Relaxed structures: amorphous SiO2/HfO2 with an oxide layer of 50% Ta and 50% Tm

Each slab has the added oxide between SiO2 below and HfO2 above. Learned potentials melted, quenched and relaxed it. DFT then relaxed only its middle, for up to 12 steps.

A slab (Hf24O112Si24Ta4Tm4), relaxed in r2SCAN:
168
Lattice="10.5 0 0 0 10.5 0 0 0 29" pbc="T T F"
O 1.223 1.496 5.093
O 0.797 4.043 5.086
O 8.543 4.627 5.062
O 10.306 6.548 5.084
O 5.775 4.204 5.323
O 3.434 2.932 5.378
O 0.224 9.252 5.422
Si 10.056 5 5.567
Si 1.808 2.898 5.702
Si 1.114 0.074 5.875
Si 7.151 4.893 5.886
O 6.842 6.506 5.918
O 2.092 7.518 5.914
O 2.669 10.062 5.928
Si 0.482 7.724 5.966
O 4.549 8.046 6.224
Si 4.738 3.371 6.28
Si 3.081 8.616 6.562
Si 5.918 7.465 6.855
O 5.706 2.26 7.051
O 0.391 0.531 7.243
O 10.038 4.964 7.198
O 1.788 3.089 7.34
O 7.397 4.171 7.333
O 6.677 8.809 7.337
O 8.363 1.619 7.428
O 4.088 4.281 7.477
O 0.072 7.45 7.542
Si 7.131 2.637 7.817
Si 9.507 0.617 8.05
O 5.611 6.534 8.148
O 2.691 8.867 8.127
Si 2.647 4.184 8.212
O 1.87 5.605 8.202
Si 0.286 5.98 8.222
O 8.942 9.605 8.155
Si 7.537 9.067 8.683
O 8.19 7.704 9.335
O 6.983 2.606 9.425
O 2.432 0.644 9.526
Si 2.237 9.515 9.527
O 9.519 0.999 9.669
O 2.592 3.413 9.652
Si 5.17 6.18 9.661
O 10.314 6.43 9.717
O 0.762 8.871 9.695
Si 9.823 8.023 9.832
O 7.135 10.086 9.86
O 5.583 4.689 10.027
O 3.583 6.398 10.016
Si 3.001 1.972 10.335
O 4.624 2.094 10.309
Si 5.852 3.139 10.476
Si 8.56 0.153 10.705
O 3.26 8.976 10.673
O 5.55 7.386 10.811
O 9.308 9.153 10.954
Si 3.848 7.565 11.159
O 2.483 1.762 11.855
O 6.292 3.23 12
O 7.969 0.378 12.126
O 8.793 6.826 12.08
Tm 7.444 8.503 12.086
O 0.652 5.061 12.466
O 3.44 7.226 12.654
O 8.622 3.258 13.269
O 3.395 4.567 13.296
Ta 10.052 6.381 13.341
Si 7.035 3.254 13.444
O 5.919 7.887 13.485
O 2.615 9.778 13.477
Ta 2.17 1.064 13.627
Si 1.825 4.606 13.585
O 0.318 8.078 13.67
Tm 4.853 5.941 13.939
O 1.32 3.12 14.075
O 0.45 0.69 14.196
O 6.642 4.693 14.208
O 8.15 8.761 14.16
O 6.46 2.127 14.431
Hf 2.275 7.944 14.416
O 1.482 5.939 14.543
Tm 9.797 2.491 14.74
O 9.002 5.985 14.842
Si 6.712 8.413 14.824
O 3.369 1.331 15.053
O 3.866 7.089 15.439
Tm 9.862 9.546 15.361
O 6.063 9.712 15.531
O 8.658 0.875 15.643
O 6.573 7.099 15.805
Hf 6.724 0.993 16.038
Ta 7.601 5.272 16.008
O 1.482 8.851 15.998
O 8.737 3.706 16.252
Si 3.455 1.863 16.579
O 2.558 3.204 16.669
O 5.802 4.968 16.769
O 8.835 8.512 16.841
O 5.03 2.127 16.967
Hf 4.761 6.984 17.282
O 3.058 0.687 17.653
O 8.118 5.623 17.797
O 3.736 8.461 17.884
Hf 1.932 9.352 17.918
O 0.129 10.419 17.878
O 7.171 0.311 17.961
O 0.33 5.234 17.962
O 3.577 5.396 17.963
O 7.181 3.092 18.32
Ta 2.016 4.231 18.299
Hf 5.193 3.801 18.444
Hf 9.177 3.773 18.375
O 0.554 2.756 18.487
O 6.453 7.697 18.53
Hf 8.087 9.025 18.472
O 3.271 2.982 19.127
O 1.24 7.925 19.059
Hf 0.082 0.994 19.523
Hf 7.338 6.26 19.639
Hf 3.89 1.029 19.666
Hf 7.166 1.417 19.657
Hf 0.196 6.462 19.65
O 8.929 7.581 19.678
O 9.008 2.299 19.773
O 5.427 2.379 19.927
O 5.703 5.118 19.875
O 1.984 0.078 19.956
O 8.864 10.307 20.017
O 1.73 5.016 20.062
O 9.003 4.993 20.059
O 5.473 10.384 20.059
O 0.203 1.017 21.722
O 3.71 1.014 21.717
O 7.215 1.014 21.717
O 0.213 6.269 21.731
O 3.719 6.268 21.723
O 7.214 6.267 21.726
O 0.21 3.743 21.92
O 3.713 3.74 21.908
O 7.213 3.739 21.917
O 0.208 8.989 21.923
O 3.709 8.988 21.916
O 7.213 8.986 21.919
Hf 1.964 4.859 22.207
Hf 5.463 4.858 22.205
Hf 8.961 4.859 22.213
Hf 1.959 10.106 22.206
Hf 5.462 10.102 22.2
Hf 8.959 10.106 22.207
Hf 0.209 2.271 23.307
Hf 3.711 2.271 23.299
Hf 7.21 2.266 23.303
Hf 0.21 7.522 23.317
Hf 3.712 7.52 23.31
Hf 7.211 7.519 23.313
O 1.959 0.979 23.674
O 5.462 0.975 23.669
O 8.957 0.976 23.68
O 1.964 3.419 23.729
O 5.458 3.417 23.73
O 8.959 3.418 23.737
O 1.969 6.227 23.681
O 5.462 6.224 23.683
O 8.96 6.226 23.688
O 1.96 8.67 23.737
O 5.461 8.668 23.733
O 8.959 8.67 23.741

A slab (Hf24O112Si24Ta4Tm4), relaxed in r2SCAN:
168
Lattice="10.5 0 0 0 10.5 0 0 0 29" pbc="T T F"
O 5.078 5.465 5.138
O 4.267 8.167 5.084
O 4.216 2.88 5.213
O 3.462 0.288 5.327
O 9.48 2.924 5.525
O 1.594 2.156 5.607
O 6.843 3.628 5.577
O 1.657 8.867 5.723
Si 5.261 3.991 5.838
Si 5.203 6.975 5.763
Si 3.259 9.254 5.835
Si 3.172 1.799 5.884
O 6.788 7.422 5.866
O 10.28 0.239 5.96
O 8.656 5.58 6.047
O 9.494 8.159 6.096
Si 0.085 1.847 6.156
Si 8.335 3.964 6.151
Si 0.212 9.227 6.447
Si 8.275 7.118 6.528
O 4.516 6.729 7.203
O 3.715 9.208 7.405
O 3.427 1.845 7.495
O 4.916 3.97 7.45
O 8.313 3.641 7.732
O 0.013 2.103 7.757
O 8.092 7.309 8.148
O 0.502 9.185 8.065
Si 3.869 7.798 8.203
Si 4.4 2.756 8.423
Si 9.313 2.744 8.626
O 2.362 7.375 8.631
O 5.733 1.923 8.818
Si 1.061 8.153 9.154
O 8.275 1.753 9.475
O 10.365 7.145 9.523
Si 8.765 7.329 9.625
O 4.431 8.074 9.706
O 10.075 3.648 9.754
O 3.878 3.154 9.907
Si 6.802 2.307 9.969
O 7.063 3.901 10.234
O 1.799 8.875 10.387
O 8.072 6.235 10.543
O 8.547 8.699 10.505
Si 3.196 8.11 10.806
O 5.935 1.869 11.28
Si 10.474 3.768 11.314
Si 4.366 2.481 11.368
Si 7.516 4.961 11.361
O 2.938 6.647 11.39
O 3.392 1.183 11.503
O 1.057 4.924 11.534
O 0.339 2.343 11.919
O 9.026 4.39 12.028
Si 8.06 8.853 12.016
O 3.612 9.132 12.011
O 6.556 9.06 12.252
Si 2.796 0.031 12.42
Si 1.817 6.032 12.447
O 1.201 10.491 12.38
O 6.524 5.313 12.504
O 4.226 3.463 12.577
O 0.822 7.238 12.915
Si 0.307 1.184 13.089
O 9.015 8.736 13.237
O 9.309 0.78 13.439
Si 9.196 4.557 13.777
O 2.627 5.58 13.755
Tm 5.044 8.932 13.758
Tm 4.859 4.957 13.917
O 3.385 0 13.96
O 0.125 3.965 14.041
O 9.016 6.154 14.023
O 8.019 3.477 14.086
O 4.49 7.077 14.248
O 1.176 1.409 14.467
Ta 10.225 7.571 14.549
O 6.36 9.887 15.119
Tm 8.515 0.014 15.226
O 1.187 9.114 15.157
O 0.814 6.475 15.522
Hf 2.834 6.869 15.464
O 6.118 4.43 15.712
Ta 2.351 10.472 15.684
Tm 0.578 3.099 15.901
Ta 7.55 3.397 15.94
O 9.199 8.553 15.959
O 4.228 1.024 16.126
O 6.741 1.574 16.131
O 3.63 5.249 16.092
O 3.65 8.819 16.07
Si 5.696 0.34 16.242
O 9.306 1.829 16.201
O 9.039 4.592 16.228
O 1.843 1.504 16.767
O 5.481 9.938 17.609
O 2.614 7.045 17.782
O 2.422 3.611 17.913
O 7.882 6.856 17.948
O 5.088 6.951 17.9
O 2.769 10.163 17.926
O 10.434 10.333 17.917
O 7.975 10.357 17.86
Hf 3.568 1.882 18.002
O 7.722 3.317 17.986
O 4.904 3.381 17.957
O 10.307 3.361 18.039
O 10.38 6.832 17.967
Hf 3.938 5.154 18.142
Hf 9.253 8.568 18.142
Ta 4.004 8.562 18.213
Hf 9.238 1.537 18.271
Hf 9.177 5.199 18.252
O 5.34 1.431 19.355
Hf 6.56 6.846 19.427
Hf 1.294 6.873 19.435
Hf 6.617 10.335 19.408
Hf 1.286 10.356 19.425
Hf 6.364 3.263 19.461
Hf 1.201 3.424 19.517
O 5.444 5.117 19.61
O 0.212 8.617 19.688
O 5.362 8.662 19.673
O 0.169 1.573 19.751
O 2.669 1.656 19.817
O 0.156 5.153 19.756
O 2.792 8.566 19.829
O 7.886 1.593 19.89
O 7.943 5.128 19.896
O 2.715 5.221 19.866
O 7.97 8.626 19.851
O 1.56 6.87 21.55
O 1.56 3.369 21.552
O 6.807 3.37 21.552
O 6.81 6.866 21.55
O 1.56 10.371 21.551
O 6.81 10.368 21.551
O 4.089 6.871 21.749
O 9.338 6.868 21.748
O 4.088 3.373 21.751
O 9.338 3.365 21.752
O 4.088 10.371 21.752
O 9.34 10.367 21.75
Hf 2.977 1.621 22.035
Hf 8.227 1.616 22.037
Hf 2.976 5.122 22.036
Hf 8.227 5.117 22.035
Hf 2.977 8.62 22.035
Hf 8.228 8.619 22.035
Hf 0.314 3.365 23.138
Hf 5.562 3.37 23.139
Hf 0.313 6.866 23.137
Hf 5.565 6.869 23.137
Hf 0.316 10.366 23.138
Hf 5.563 10.369 23.138
O 1.611 1.618 23.509
O 6.858 1.618 23.507
O 1.611 5.12 23.509
O 6.862 5.121 23.51
O 1.611 8.618 23.509
O 6.86 8.621 23.507
O 4.417 1.622 23.564
O 9.67 1.615 23.563
O 4.42 5.123 23.562
O 9.671 5.117 23.56
O 4.419 8.619 23.562
O 9.67 8.617 23.562

A slab (Hf24O112Si24Ta4Tm4), relaxed in r2SCAN:
168
Lattice="10.5 0 0 0 10.5 0 0 0 29" pbc="T T F"
O 6.141 0.869 5.011
O 4.824 8.987 5.132
O 6.362 3.542 5.237
O 5.346 5.989 5.189
O 8.602 1.873 5.298
O 3.577 0.885 5.631
Si 7.016 2.098 5.638
Si 4.957 0.007 5.739
O 0.947 1.643 5.772
O 10.083 3.88 5.761
O 9.335 6.486 5.822
Si 5.143 7.518 5.799
O 1.465 5.712 5.865
Si 9.977 2.309 6.106
Si 5.979 4.816 6.167
Si 10.425 5.354 6.317
O 6.708 7.78 6.279
O 1.809 9.721 6.423
Si 2.174 0.802 6.452
Si 7.979 6.825 6.697
O 3.753 7.246 6.662
O 7.331 5.355 6.886
Si 2.366 6.455 7.016
O 6.782 2.084 7.25
O 5.356 10.391 7.336
O 5.014 4.557 7.448
O 1.222 7.476 7.561
O 9.706 1.882 7.653
Si 1.21 9.049 7.771
O 10.347 5.186 7.932
O 2.41 1.189 8.048
O 8.545 7.534 8.017
O 10.334 9.829 8.046
Si 6.513 0.741 8.107
O 2.702 5.34 8.143
O 7.905 10.429 8.126
Si 9.359 0.531 8.487
Si 4.13 4.897 8.764
O 2.14 9.344 9.055
Si 2.706 0.32 9.377
O 6.226 1.329 9.58
Si 10.487 5.035 9.557
Si 8.564 7.382 9.638
O 4.528 6.205 9.702
O 3.622 3.755 9.833
O 4.128 0.064 10
O 9.635 0.709 10.111
O 9.524 6.169 10.127
O 1.447 5.274 10.226
O 10.092 3.622 10.335
O 7.127 6.991 10.32
O 9.045 8.724 10.294
O 1.793 1.146 10.446
Si 5.315 0.789 10.856
Si 2.572 4.359 10.969
Si 0.46 0.624 11.133
Si 4.009 6.696 11.194
O 2.892 7.876 11.294
O 6.224 10.225 11.611
O 0.784 9.645 11.721
Tm 8.233 9.976 11.693
O 4.734 1.882 11.844
Si 0.083 3.295 11.877
O 1.739 3.367 11.947
O 3.425 5.353 11.902
Si 6.871 6.844 11.904
O 5.281 7.099 12.115
O 10.377 1.698 12.215
Si 2.085 8.835 12.367
O 7.493 5.504 12.572
O 7.585 8.056 12.744
O 9.811 4.227 12.925
O 3.118 9.941 12.967
Tm 3.636 1.554 13.576
O 9.175 9.906 13.615
Si 8.702 5.189 13.659
O 1.753 7.964 13.698
O 9.413 6.576 14.208
O 1.849 5.188 14.399
O 4.222 3.378 14.475
Ta 8.423 8.489 14.523
Tm 3.675 8.693 14.741
O 8.008 4.3 14.86
O 1.805 1.471 14.951
O 4.404 6.587 14.958
O 4.601 0.241 15.111
Ta 3.433 4.889 15.222
O 7.094 9.672 15.254
Tm 0.91 6.903 15.431
O 7.362 7.242 15.871
O 9.757 8.473 15.968
Hf 6.916 3.596 16.337
O 2.237 8.665 16.274
Ta 5.815 10.461 16.521
O 6.621 1.662 16.602
Ta 1.502 2.097 16.591
O 0.013 3.214 16.64
O 5.304 4.723 16.589
Hf 5.59 6.765 16.735
O 4.879 8.653 16.715
O 2.559 5.778 16.798
O 2.859 3.318 16.862
Hf 8.617 7.79 17.492
O 9.987 6.299 17.759
O 7.929 3.989 17.919
O 7.386 9.611 17.95
O 4.383 0.478 17.962
O 1.404 0.706 17.991
Hf 2.647 9.413 18.046
O 7.096 6.607 18.191
Hf 9.86 4.225 18.251
Hf 3.151 4.775 18.507
O 4.457 6.353 18.45
O 1.21 4.876 18.925
O 1.241 8.348 18.969
O 10.353 2.687 19.43
O 3.904 3.103 19.398
O 3.832 8.922 19.541
O 8.92 8.034 19.563
Hf 0.708 6.654 19.82
Hf 4.297 1.258 19.853
Hf 7.606 9.692 19.907
Hf 0.583 1.058 20.008
Hf 7.634 6.408 20.092
Hf 4.54 7.27 20.195
O 9.482 5.488 20.389
O 2.667 6.091 20.383
O 6.407 8.142 20.353
O 9.441 0.079 20.468
O 6.058 0.407 20.462
O 2.503 0.535 20.462
O 5.929 5.563 20.588
O 0.761 1.558 22.165
O 4.255 1.56 22.163
O 7.763 1.557 22.162
O 0.76 6.807 22.16
O 4.255 6.809 22.16
O 7.763 6.807 22.158
O 7.765 4.281 22.35
O 0.766 4.279 22.356
O 4.263 4.283 22.355
O 0.764 9.531 22.355
O 4.263 9.534 22.354
O 7.764 9.532 22.356
Hf 6.014 0.149 22.646
Hf 9.515 0.149 22.648
Hf 2.513 0.151 22.648
Hf 2.513 5.4 22.646
Hf 6.015 5.399 22.641
Hf 9.516 5.398 22.643
Hf 0.764 2.814 23.749
Hf 4.263 2.817 23.747
Hf 7.765 2.815 23.743
Hf 0.763 8.062 23.745
Hf 4.263 8.066 23.744
Hf 7.764 8.062 23.743
O 2.513 1.524 24.12
O 6.013 1.525 24.114
O 9.514 1.522 24.118
O 2.511 6.773 24.116
O 6.014 6.773 24.109
O 9.513 6.77 24.113
O 2.516 3.966 24.176
O 6.017 3.965 24.17
O 9.513 3.964 24.172
O 2.515 9.215 24.174
O 6.013 9.213 24.173
O 9.514 9.212 24.175

A slab (Hf24O112Si24Ta4Tm4), relaxed in r2SCAN:
168
Lattice="10.5 0 0 0 10.5 0 0 0 29" pbc="T T F"
O 1.266 4.502 5.091
O 0.423 7.21 5.2
O 9.204 5.132 5.268
O 2.024 1.841 5.417
O 6.231 4.824 5.456
O 7.524 7.031 5.525
O 1.295 9.807 5.485
O 9.134 9.117 5.64
O 6.347 9.361 5.606
Si 0.225 5.643 5.656
O 3.734 3.728 5.8
Si 2.143 3.384 5.92
Si 7.704 5.474 5.863
Si 0.193 8.676 5.925
O 3.873 10.435 6.008
Si 7.675 8.526 6.087
Si 2.305 0.413 6.15
Si 4.957 4.532 6.485
Si 5.14 9.681 6.682
O 4.251 5.845 7.123
O 0.579 5.734 7.25
O 7.866 5.01 7.411
O 4.654 8.32 7.421
O 1.551 3.405 7.462
O 0.396 8.59 7.516
O 2.048 0.667 7.734
O 5.615 3.677 7.702
O 7.579 8.41 7.712
O 5.914 10.472 7.883
O 7.849 2.363 8.151
Si 7.139 3.821 8.231
Si 4.088 7.032 8.211
Si 1.022 4.642 8.374
O 2.556 7.418 8.561
Si 7.001 9.549 8.706
Si 1.189 8.236 8.865
O 8.146 0.039 9.208
O 2.399 4.939 9.213
Si 2.125 0.595 9.351
O 4.705 6.271 9.499
Si 7.655 1.537 9.554
O 10.426 4.644 9.577
O 1.649 9.578 9.682
O 7.134 4.195 9.784
O 0.265 7.309 9.812
O 3.574 1.081 9.895
O 6.311 8.809 9.965
O 6.115 1.652 10.062
Si 3.701 5.13 10.124
O 1.068 1.573 10.172
O 4.409 3.682 10.418
Si 10.123 6.004 10.517
O 8.531 6.15 10.632
Si 4.669 2.021 10.682
O 8.678 1.992 10.686
Si 7.525 4.963 11.142
Si 1.075 2.494 11.483
O 3.363 5.87 11.554
Si 6.254 8.73 11.6
O 2.208 3.464 11.787
O 4.641 8.361 11.915
O 6.229 5.184 12.025
O 0.291 5.824 11.99
O 8.517 4.099 12.14
O 6.706 10.199 12.143
Si 8.761 2.511 12.203
O 4.588 1.93 12.285
O 7.176 7.697 12.345
O 10.372 2.294 12.501
Si 3.802 7.148 12.573
Tm 4.264 4.101 12.816
O 2.341 7.644 13.141
O 7.739 1.805 13.192
Si 7.39 0.224 13.539
O 4.578 6.303 13.687
Ta 0.884 6.527 13.66
Tm 6.713 6.399 13.894
O 8.758 10.165 14.11
O 3.038 3.141 14.34
O 5.718 3.56 14.311
O 10.021 7.447 14.367
O 6.142 0.074 14.624
Tm 4.373 1.428 14.589
O 1.467 5.303 14.902
O 2.707 10.489 14.867
O 7.252 8.136 15.213
O 7.326 5.404 15.708
O 4.267 8.177 15.753
Tm 9.371 9.058 15.764
Hf 2.802 4.064 16.039
Ta 6.211 3.953 16.072
O 4.378 5.248 16.209
Ta 6.054 9.13 16.234
Ta 2.838 9.316 16.265
O 1.216 8.271 16.385
O 7.353 2.571 16.454
O 4.475 2.681 16.454
O 4.586 10.467 16.777
O 7.367 10.084 17.118
O 2.22 2.808 17.631
O 6.022 7.63 17.623
O 9.297 7.86 17.565
O 2.24 0.12 17.742
O 9.796 0.083 17.67
O 2.283 5.514 17.692
O 9.649 2.66 17.885
Hf 4.345 6.459 17.869
O 6.095 4.921 17.995
O 9.557 5.463 17.956
Hf 0.61 6.824 18.021
Hf 7.97 1.404 18.073
Hf 4.121 1.494 18.18
O 3.22 8.139 18.23
Hf 0.701 1.511 18.319
Hf 7.758 6.603 18.274
O 6.004 1.845 18.579
Hf 9.544 4.081 19.448
Hf 2.404 4.253 19.443
O 0.689 8.246 19.389
Hf 9.306 9.29 19.403
O 4.082 3.102 19.511
Hf 2.405 9.461 19.522
O 7.921 2.883 19.633
Hf 6.106 3.708 19.601
O 4.102 5.694 19.726
O 7.932 7.931 19.664
O 3.923 0.28 19.814
O 8.091 0.314 19.812
O 0.814 2.984 19.772
O 0.783 5.588 19.839
O 0.78 0.269 19.914
O 7.749 5.346 19.892
O 2.503 4.359 21.546
O 6.006 4.351 21.549
O 9.502 4.354 21.547
O 2.498 9.605 21.546
O 9.494 9.604 21.55
O 6.004 9.601 21.552
O 2.503 1.629 21.748
O 2.501 6.881 21.732
O 6 6.875 21.74
O 9.498 6.879 21.736
O 6.003 1.626 21.755
O 9.501 1.629 21.75
Hf 0.75 0.515 22.036
Hf 4.251 0.515 22.042
Hf 7.752 0.512 22.043
Hf 0.749 5.764 22.024
Hf 4.249 5.762 22.03
Hf 7.75 5.76 22.03
Hf 2.503 3.101 23.132
Hf 6.005 3.097 23.137
Hf 9.505 3.1 23.134
Hf 2.499 8.345 23.125
Hf 6.001 8.342 23.13
Hf 9.499 8.343 23.128
O 0.752 4.39 23.497
O 4.25 4.388 23.502
O 7.755 4.387 23.505
O 0.746 9.634 23.501
O 4.246 9.633 23.504
O 7.748 9.631 23.51
O 0.754 1.949 23.563
O 4.252 1.949 23.569
O 7.754 1.947 23.571
O 0.751 7.194 23.552
O 4.247 7.193 23.556
O 7.75 7.191 23.557

A slab (Hf24O112Si24Ta4Tm4), relaxed in r2SCAN:
168
Lattice="10.5 0 0 0 10.5 0 0 0 30" pbc="T T F"
O 4.432 2.27 5.492
O 1.666 3.479 5.609
O 6.175 0.134 5.777
O 9.395 3.806 5.836
O 7.003 2.709 5.909
Si 5.783 1.675 6.219
Si 3.135 2.977 6.225
O 8.606 9.774 6.16
O 6.801 7.912 6.434
O 7.207 5.324 6.452
O 0.163 8.031 6.483
Si 0.353 3.848 6.56
Si 7.929 3.869 6.562
Si 7.053 9.508 6.603
O 0.58 0.2 6.717
O 3.737 4.37 6.79
O 2.503 6.864 6.936
Si 10.016 9.482 6.9
O 2.725 1.775 7.23
O 0.433 5.36 7.177
Si 6.63 6.561 7.338
Si 0.928 6.899 7.389
Si 3.577 5.791 7.535
O 5.041 6.431 7.627
Si 1.262 1.297 7.72
O 0.365 2.667 7.707
O 5.627 1.62 7.853
O 8.175 3.65 8.149
O 6.676 9.743 8.176
O 9.646 9.429 8.468
O 7.392 6.573 8.783
Si 6.426 0.661 8.911
O 0.65 7.372 8.945
O 2.892 5.455 8.967
O 1.536 0.612 9.148
O 7.923 1.244 9.174
Si 8.508 2.699 9.44
Si 10.233 8.493 9.649
O 10.014 2.43 9.996
O 5.671 0.363 10.28
Si 7.819 6.864 10.315
O 8.909 8.031 10.425
Si 0.775 1.499 10.451
Si 2.962 6.097 10.476
O 7.578 3.23 10.646
O 0.777 9.061 10.709
O 2.958 7.704 10.765
O 1.93 2.485 11.005
O 8.559 5.578 10.966
O 4.351 5.606 11.152
O 6.488 7.199 11.181
O 1.69 5.504 11.302
O 3.319 10.181 11.291
Si 2.219 8.977 11.465
Si 4.726 0.477 11.562
O 4.361 2.062 11.734
O 0.353 0.695 11.762
Si 7.861 4.349 11.752
Si 5.594 6.149 12.043
Si 2.878 2.383 12.295
O 6.476 4.845 12.383
O 8.778 3.748 12.913
Si 1.775 5.245 12.893
O 5.412 10.44 12.932
O 1.735 9.082 13.027
O 2.621 3.815 13.091
O 8.925 9.144 13.4
Ta 10.458 10.117 13.387
O 5.19 6.808 13.457
O 9.067 1.149 13.571
O 2.704 1.483 13.637
O 0.358 5.134 13.613
O 2.724 6.301 13.644
Si 8.569 2.614 14.033
Tm 7.261 10.465 14.2
O 7.016 2.356 14.381
Si 4.109 6.166 14.518
Tm 3.94 10.269 14.655
O 4.466 4.642 14.948
Hf 3.046 3.116 15.174
O 0.323 10.329 15.155
O 9.588 3.015 15.275
Ta 0.026 4.753 15.51
O 4.394 1.652 15.621
O 5.828 9.845 15.646
O 3.974 7.215 15.727
O 1.851 4.702 15.762
O 9.585 6.308 15.819
O 7.814 0.866 16.326
O 1.794 1.986 16.273
Tm 6.224 2.742 16.387
O 7.259 4.784 16.494
O 7.347 8.004 16.608
Tm 10.124 1.117 16.741
O 3.253 9.85 16.658
Ta 8.053 6.398 17.076
O 4.097 3.271 17.442
O 10.402 4.367 17.446
Hf 3.201 1.191 17.53
Hf 3.683 8.045 17.48
Hf 6.903 9.911 17.453
O 5.593 1.158 18.03
O 9.037 10.01 18.055
O 1.202 0.221 18.231
O 9.483 7.273 18.352
O 5.37 8.415 18.413
O 1.846 8.09 18.512
O 9.43 2.205 18.605
O 3.616 6.259 18.638
O 1.944 2.568 18.841
O 7.279 6.124 18.843
Hf 0.084 9.057 18.86
Ta 0.162 3.698 19.159
Hf 3.615 4.138 19.152
O 3.559 0.368 19.539
O 1.707 4.911 19.732
O 7.107 10.398 19.724
O 5.216 4.877 19.997
Hf 5.486 6.813 19.956
Hf 8.744 1.056 20.138
Hf 5.513 1.154 20.1
O 9.472 4.783 20.055
Hf 2.076 6.835 20.11
Hf 1.741 1.057 20.194
Hf 8.802 6.627 20.159
O 0.012 10.343 20.43
O 7.171 2.309 20.621
O 3.8 2.668 20.623
O 0.184 7.67 20.568
O 0.206 2.439 20.734
O 3.74 7.727 20.718
O 7.183 7.699 20.741
O 1.937 1.281 22.307
O 5.439 1.285 22.307
O 8.945 1.28 22.308
O 1.936 6.53 22.308
O 5.435 6.533 22.306
O 8.945 6.532 22.308
O 1.937 3.809 22.503
O 5.433 3.812 22.5
O 8.934 3.809 22.505
O 1.933 9.059 22.507
O 5.433 9.06 22.504
O 8.931 9.058 22.506
Hf 0.185 2.696 22.791
Hf 3.684 2.697 22.791
Hf 7.183 2.699 22.792
Hf 0.182 7.946 22.794
Hf 3.682 7.948 22.793
Hf 7.181 7.947 22.794
Hf 1.934 0.033 23.893
Hf 5.434 0.034 23.892
Hf 8.934 0.032 23.893
Hf 1.936 5.282 23.892
Hf 5.434 5.283 23.891
Hf 8.937 5.282 23.892
O 0.186 1.326 24.265
O 3.684 1.328 24.264
O 7.186 1.327 24.262
O 0.186 4.136 24.315
O 3.686 4.137 24.317
O 7.182 4.138 24.317
O 0.187 6.577 24.267
O 3.684 6.579 24.265
O 7.185 6.577 24.263
O 0.181 9.386 24.317
O 3.685 9.388 24.318
O 7.18 9.386 24.32
